Relaxed surfaces of La6TeO12 (R-3)

Miller indices refer to the conventional cell with roughly a = 10.3 Å, c = 10.0 Å. A slab's termination, or an adsorbate's site, needn't be the most stable one. Unless it was free, the lattice is the bulk crystal's, which may come from another functional.

A (0001) slab (24 La, 48 O and 4 Te atoms), relaxed in r2SCAN:
76
Lattice="10.3538 0 0 5.1769 8.9666 0 0 0 27.6894" pbc="T T F"
O 1.657 0.39 8.026
O 9.188 1.241 8.026
O 4.686 7.336 8.026
O 11.665 4.334 8.256
O 8.275 5.664 8.256
O 11.121 7.935 8.256
La 9.501 3.721 8.701
La 12.734 6.367 8.701
La 8.826 7.845 8.701
Te 0 0 8.953
La 6.823 1.011 9.103
La 2.641 2.552 9.103
La 6.067 5.403 9.103
O 4.377 1.011 9.508
O 7.29 3.285 9.508
O 3.864 4.671 9.508
O 10.826 1.593 10.067
O 6.32 7.761 10.067
O 13.915 8.579 10.067
O 9.834 4.399 11.118
O 11.981 6.317 11.118
O 9.246 7.218 11.118
O 6.544 1.246 11.445
O 2.984 2.677 11.445
O 6.003 5.044 11.445
La 4.33 0.732 11.977
La 7.555 3.384 11.977
La 3.645 4.851 11.977
Te 10.354 5.978 12.181
La 11.167 2.294 12.386
La 6.757 7.115 12.386
La 13.138 8.524 12.386
O 2.188 0.348 12.897
O 8.958 1.721 12.897
O 4.384 6.897 12.897
O 11.473 4.774 13.249
O 8.751 5.61 13.249
O 10.837 7.549 13.249
O 4.694 1.417 14.44
O 6.779 3.356 14.44
O 4.058 4.193 14.44
O 11.146 2.07 14.792
O 6.573 7.246 14.792
O 13.342 8.618 14.792
La 2.393 0.443 15.303
La 8.774 1.851 15.303
La 4.364 6.673 15.303
Te 5.177 2.989 15.508
La 11.885 4.116 15.712
La 7.976 5.582 15.712
La 11.2 8.235 15.712
O 9.527 3.922 16.244
O 12.547 6.29 16.244
O 8.987 7.721 16.244
O 6.284 1.749 16.572
O 3.549 2.65 16.572
O 5.697 4.568 16.572
O 1.616 0.387 17.623
O 9.21 1.206 17.623
O 4.704 7.373 17.623
O 11.667 4.296 18.181
O 8.241 5.682 18.181
O 11.154 7.956 18.181
La 9.464 3.563 18.586
La 12.89 6.415 18.586
La 8.708 7.955 18.586
Te 0 0 18.737
La 6.705 1.122 18.988
La 2.796 2.599 18.988
La 6.03 5.245 18.988
O 4.409 1.031 19.433
O 7.256 3.303 19.433
O 3.866 4.632 19.433
O 10.845 1.63 19.663
O 6.343 7.726 19.663
O 13.873 8.577 19.663

A (21-31) slab (24 La, 48 O and 4 Te atoms), relaxed in r2SCAN:
76
Lattice="6.8327 0 0 3.036 14.0197 0 0 0 27.8696" pbc="T T F"
O 6.737 8.153 8.147
O 3.263 10.007 8.229
O 6.519 12.278 8.263
O 3.212 6.197 8.423
O 0.556 0.395 8.745
La 7.743 10.218 8.795
O 2.897 1.824 8.872
La 4.532 8.161 8.953
La 7.766 13.97 9.001
La 4.313 11.861 9.119
La 4.187 4.306 9.151
La 7.899 6.517 9.236
Te 1.097 2.074 9.419
O 6.054 2.541 9.414
O 1.566 3.933 9.622
O 5.693 5.998 9.839
O 8.808 12.083 9.886
O 5.584 10.039 10.051
O 8.617 8.534 10.509
O 4.438 0.16 11.27
O 1.159 1.729 11.259
O 4.225 4.151 11.431
O 4.273 12.229 11.543
O 1.485 6.258 11.875
O 3.926 7.738 11.994
La 5.461 2.126 12.127
La 5.687 6.01 12.203
La 5.198 10.152 12.343
La 8.818 12.289 12.251
La 2.109 3.879 12.426
Te 2.049 8.093 12.368
La 5.408 13.95 12.602
O 6.966 8.375 12.78
O 2.568 9.909 12.843
O 6.656 3.904 13.091
O 6.668 11.998 13.121
O 3.427 2.013 13.308
O 6.62 0.421 13.595
O 2.237 7.651 14.274
O 5.43 6.059 14.562
O 5.225 10.094 14.748
O 2.201 4.168 14.779
O 9.324 12.183 15.026
O 4.927 13.717 15.089
La 6.484 8.142 15.268
La 6.748 4.193 15.443
La 6.695 11.94 15.527
Te 9.844 13.999 15.501
La 3.075 9.803 15.618
La 3.169 2.062 15.667
La 3.395 5.946 15.742
O 4.93 0.334 15.875
O 0.539 1.814 15.995
O 7.62 9.863 16.327
O 4.632 3.921 16.439
O 7.698 6.343 16.611
O 4.418 7.912 16.599
O 3.276 13.557 17.361
O 6.309 12.052 17.819
O 3.164 2.074 18.03
O 3.085 10.009 17.983
O 7.29 4.139 18.248
O 2.803 5.531 18.456
Te 7.76 5.998 18.451
La 0.958 1.555 18.634
La 4.669 3.766 18.718
La 7.58 10.23 18.75
La 4.126 8.121 18.869
La 7.361 13.931 18.917
O 5.96 6.248 18.997
O 8.301 7.677 19.124
La 4.149 11.874 19.075
O 5.645 1.875 19.446
O 5.374 9.813 19.607
O 8.629 12.084 19.64
O 5.156 13.939 19.722

A (10-10) slab (24 La, 48 O and 4 Te atoms), relaxed in r2SCAN:
76
Lattice="9.9281 0 0 0 10.3538 0 0 0 27.4272" pbc="T T F"
O 7.142 1.038 7.929
La 6.15 3.571 8.039
O 3.964 3.595 8.081
O 5.655 5.829 8.224
O 0.902 5.792 8.256
La 3.281 5.875 8.596
La 0.25 7.913 8.842
O 2.557 8.04 8.936
O 7.76 8.913 9.028
Te 6.717 0.098 9.462
O 0.851 2.185 9.611
La 3.111 2.408 9.841
La 9.817 4.317 9.826
O 5.513 1.603 9.857
O 7.325 4.252 9.865
La 6.717 6.743 10.093
O 5.516 9.248 10.337
O 9.139 6.566 10.426
O 2.248 4.659 10.689
O 0.712 8.97 10.918
O 7.711 0.577 10.986
O 4.342 6.28 10.994
La 3.121 8.75 11.065
O 2.614 0.731 11.347
La 0.228 0.877 11.455
La 6.788 2.877 11.81
O 9.195 3.067 11.865
O 4.363 3.581 11.888
Te 3.3 5.194 12.258
O 7.217 7.307 12.426
O 2.206 6.774 12.576
La 9.69 7.542 12.556
La 6.46 9.484 13.01
O 4.072 9.499 13.189
La 3.507 1.5 13.401
O 5.929 1.366 13.468
O 2.261 4.052 13.459
O 8.871 9.81 13.628
O 4.366 5.721 13.799
O 1.048 1.125 13.969
La 9.731 3.677 14.027
O 7.309 3.811 13.959
O 9.166 6.032 14.239
La 6.777 6.047 14.417
La 3.547 7.988 14.871
O 1.103 8.757 14.851
O 6.021 8.224 15.001
Te 0.009 10.336 15.17
O 8.875 1.596 15.539
O 4.042 2.11 15.563
La 6.45 2.3 15.617
La 3.082 4.3 15.972
O 0.695 4.446 16.08
O 5.526 4.6 16.441
La 0.188 6.78 16.362
O 8.895 9.251 16.433
O 2.597 6.56 16.509
O 1.062 0.518 16.738
O 4.099 8.964 17.001
O 7.722 6.283 17.09
La 6.521 8.787 17.334
La 3.421 0.86 17.602
O 5.913 0.924 17.562
La 0.199 2.769 17.586
O 7.725 3.574 17.57
O 2.458 2.992 17.816
Te 6.52 5.079 17.965
O 5.478 6.617 18.399
O 0.752 7.491 18.491
La 3.059 7.618 18.585
La 0.029 9.656 18.831
O 2.408 9.739 19.172
O 7.583 9.701 19.203
O 9.274 1.581 19.347
La 7.087 1.606 19.388
O 6.095 4.139 19.498

A (21-34) slab (36 La, 72 O and 6 Te atoms), relaxed in r2SCAN:
114
Lattice="6.8327 0 0 -2.024 22.4554 0 0 0 26.4518" pbc="T T F"
O 5.643 4.729 7.966
O -0.788 18.557 7.983
O 1.093 15.033 8.106
La 3.899 19.459 8.107
O 3.156 2.364 8.208
O 3.879 6.902 8.169
O 1.61 10.647 8.191
La 3.521 9.469 8.303
La 0.9 12.865 8.325
La -0.905 16.347 8.279
O 1.743 20.144 8.317
O 4.01 21.905 8.289
La 3.793 0.017 8.398
La 1.336 3.677 8.403
O 5.297 13.129 8.37
O 3.724 17.099 8.448
Te 5.656 6.459 8.716
O 5.918 8.344 8.78
O 0.701 6.219 8.958
O 0.136 2.597 9.924
La 4.643 3.245 9.925
O 4.629 10.891 9.87
O 2.834 13.187 9.86
La 2.503 15.862 9.863
La 0.294 19.414 9.907
O 0.364 17.037 10.094
O 0.26 21.793 10.123
O 2.515 8.819 10.152
Te 4.743 12.866 10.174
O 2.494 4.163 10.318
La 0.334 9.882 10.262
La 0.065 0.071 10.375
O 4.643 0.954 10.413
O 5.088 5.941 10.421
O 4.475 19.837 10.409
O 4.948 14.762 10.528
La 2.557 6.494 10.573
O -0.163 12.455 10.555
O 3.678 17.467 11.761
O 1.981 19.749 11.856
O 4.228 12.425 12.019
O 1.467 15.192 11.989
O 6.023 8.914 12.067
La 3.772 9.748 12.065
La -0.658 16.39 12.115
La 1.035 3.381 12.17
Te 3.876 19.375 12.214
La 1.455 22.368 12.171
O 1.37 1.105 12.279
O 1.145 5.762 12.337
O 1.568 10.517 12.265
La 1.614 12.908 12.332
O 5.306 3.799 12.418
O 3.545 7.423 12.562
O -1.089 18.958 12.603
O 4.038 21.29 12.603
La 5.809 6.533 12.738
La 2.796 16.188 13.714
O 4.568 1.431 13.849
O 2.862 3.763 13.849
O 5.06 15.299 13.89
O 3.299 18.922 14.034
La 0.159 9.813 14.119
O 0.627 16.959 14.115
Te 4.73 3.346 14.238
O 0.205 12.204 14.187
O 0.402 21.616 14.172
La 0.318 0.353 14.28
La 2.43 6.332 14.337
La 0.738 19.34 14.282
O 4.378 10.296 14.433
La 4.834 12.973 14.386
O 2.583 13.807 14.385
O 0.306 7.529 14.463
O -0.208 2.972 14.596
O 4.927 5.254 14.691
O 3.657 7.959 15.924
O 1.936 10.266 15.896
La -0.784 16.228 15.878
O 4.13 2.884 16.043
O 3.517 16.78 16.031
O 3.963 21.767 16.039
La 3.732 0.195 16.077
O -0.721 18.558 16.134
La 1.439 12.839 16.19
O 1.513 0.928 16.329
Te 3.862 9.855 16.278
O -0.742 13.902 16.3
O 1.408 5.684 16.358
La 1.479 3.307 16.545
La 3.962 19.476 16.527
O 1.636 20.124 16.528
La 6.103 6.859 16.589
O 5.771 9.534 16.592
O 3.976 11.83 16.582
O 1.071 16.502 17.494
O 2.687 14.377 17.671
Te 2.949 16.262 17.736
O 4.881 5.622 18.004
La 0.437 19.044 18.049
La 0.003 0.248 18.054
O 0.029 2.577 18.135
O 3.308 9.592 18.082
La 0.873 9.856 18.127
La 5.084 13.252 18.149
O 4.596 0.816 18.162
La 2.678 6.374 18.173
O -1.383 20.357 18.244
La 4.707 3.262 18.344
O 0.679 7.688 18.346
O 0.162 12.074 18.26
O 4.727 15.819 18.283
O 2.56 4.164 18.469
O 2.962 17.992 18.486

A (10-11) slab (12 La, 24 O and 2 Te atoms), relaxed in r2SCAN:
38
Lattice="6.8327 0 0 -1.012 6.7573 0 0 0 28.1676" pbc="T T F"
O 5.964 3.326 7.999
O 3.185 1.431 8.155
La 0.974 2.279 8.211
O -0.424 6.706 9.002
La 2.011 6.212 9.062
O 2.248 3.925 9.349
La 4.496 2.874 9.574
O 4.901 0.223 10.386
O 0.158 1.92 10.668
Te 5.789 6.738 10.831
O 5.616 4.814 10.994
O 0.882 6.459 11.28
La 1.328 3.848 11.713
O 3.44 2.77 11.845
O 6.272 0.095 12.7
La 3.687 0.636 12.813
La 4.744 4.223 13.324
O 2.575 5.071 13.416
O 0.18 3.482 13.684
O 4.628 2.1 14.484
O 2.234 0.511 14.751
La 0.065 1.36 14.844
La 1.122 4.946 15.355
O 5.37 5.487 15.468
O 1.369 2.812 16.322
La 3.48 1.734 16.454
O 2.915 5.881 16.888
O 6.025 0.769 17.174
Te 4.841 5.602 17.337
O 4.651 3.662 17.5
O -0.092 5.36 17.782
La 0.313 2.709 18.594
O 2.561 1.657 18.818
La 1.786 6.128 19.106
O 4.221 5.634 19.165
La 3.835 3.304 19.956
O 1.623 4.151 20.013
O 5.678 2.257 20.168

A (0001) slab (36 La, 72 O and 6 Te atoms), relaxed in r2SCAN with the first 38 atoms held:
114
Lattice="10.3538 0 0 5.1769 8.9666 0 0 0 34.3081" pbc="T T F"
O 4.695 1.41 14.439
O 6.785 3.361 14.439
O 4.051 4.196 14.439
O 11.156 2.043 14.789
O 6.545 7.25 14.789
O 13.36 8.64 14.789
La 2.388 0.414 15.323
La 8.801 1.861 15.323
La 4.342 6.691 15.323
Te 5.177 2.989 15.499
La 11.907 4.117 15.675
La 7.966 5.563 15.675
La 11.189 8.253 15.675
O 9.551 3.935 16.21
O 12.524 6.304 16.21
O 8.986 7.694 16.21
O 6.303 1.782 16.56
O 3.569 2.617 16.56
O 5.659 4.567 16.56
O 1.608 0.372 17.748
O 9.228 1.207 17.748
O 4.695 7.388 17.748
O 11.722 4.261 18.098
O 8.183 5.651 18.098
O 11.156 8.02 18.098
La 9.519 3.703 18.633
La 12.742 6.392 18.633
La 8.801 7.839 18.633
Te 0 0 18.809
La 6.73 1.128 18.985
La 2.789 2.575 18.985
La 6.012 5.264 18.985
O 4.374 0.946 19.519
O 7.347 3.315 19.519
O 3.809 4.705 19.519
O 10.836 1.579 19.869
O 6.303 7.76 19.869
O 13.923 8.595 19.869
O 1.657 0.39 8.027
O 9.187 1.24 8.027
O 4.686 7.337 8.027
O 11.665 4.332 8.249
O 8.273 5.665 8.249
O 11.123 7.936 8.249
La 9.499 3.722 8.693
La 12.735 6.365 8.693
La 8.828 7.846 8.693
Te 0 0 8.954
La 6.822 1.011 9.103
La 2.642 2.553 9.103
La 6.067 5.403 9.103
O 4.378 1.012 9.504
O 7.289 3.286 9.504
O 3.864 4.669 9.504
O 10.826 1.59 10.071
O 6.318 7.763 10.071
O 13.918 8.58 10.071
O 9.831 4.399 11.099
O 11.983 6.314 11.099
O 9.248 7.22 11.099
O 6.547 1.248 11.446
O 2.984 2.673 11.446
O 6 5.046 11.446
La 4.332 0.727 11.978
La 7.558 3.388 11.978
La 3.641 4.851 11.978
Te 10.354 5.978 12.158
La 11.172 2.283 12.386
La 6.745 7.117 12.386
La 13.144 8.534 12.386
O 2.201 0.34 12.916
O 8.959 1.736 12.916
O 4.371 6.891 12.916
O 11.47 4.767 13.223
O 8.747 5.616 13.223
O 10.844 7.549 13.223
O 9.863 4.406 21.085
O 11.96 6.339 21.085
O 9.238 7.188 21.085
O 6.572 1.253 21.392
O 2.976 2.649 21.392
O 5.983 5.065 21.392
La 4.359 0.706 21.923
La 7.563 3.422 21.923
La 3.609 4.839 21.923
Te 10.354 5.978 22.15
La 11.198 2.262 22.33
La 6.713 7.104 22.33
La 13.15 8.567 22.33
O 2.193 0.316 22.862
O 8.983 1.741 22.862
O 4.354 6.909 22.862
O 11.46 4.735 23.209
O 8.725 5.641 23.209
O 10.877 7.557 23.209
O 4.705 1.399 24.237
O 6.79 3.375 24.237
O 4.036 4.193 24.237
O 11.153 1.977 24.805
O 6.49 7.286 24.805
O 13.419 8.67 24.805
La 2.535 0.436 25.205
La 8.708 1.978 25.205
La 4.287 6.553 25.205
Te 5.177 2.989 25.354
La 11.88 4.11 25.615
La 7.973 5.59 25.615
La 11.209 8.233 25.615
O 9.584 4.019 26.06
O 12.434 6.291 26.06
O 9.042 7.623 26.06
O 6.343 1.749 26.281
O 3.52 2.599 26.281
O 5.667 4.619 26.281
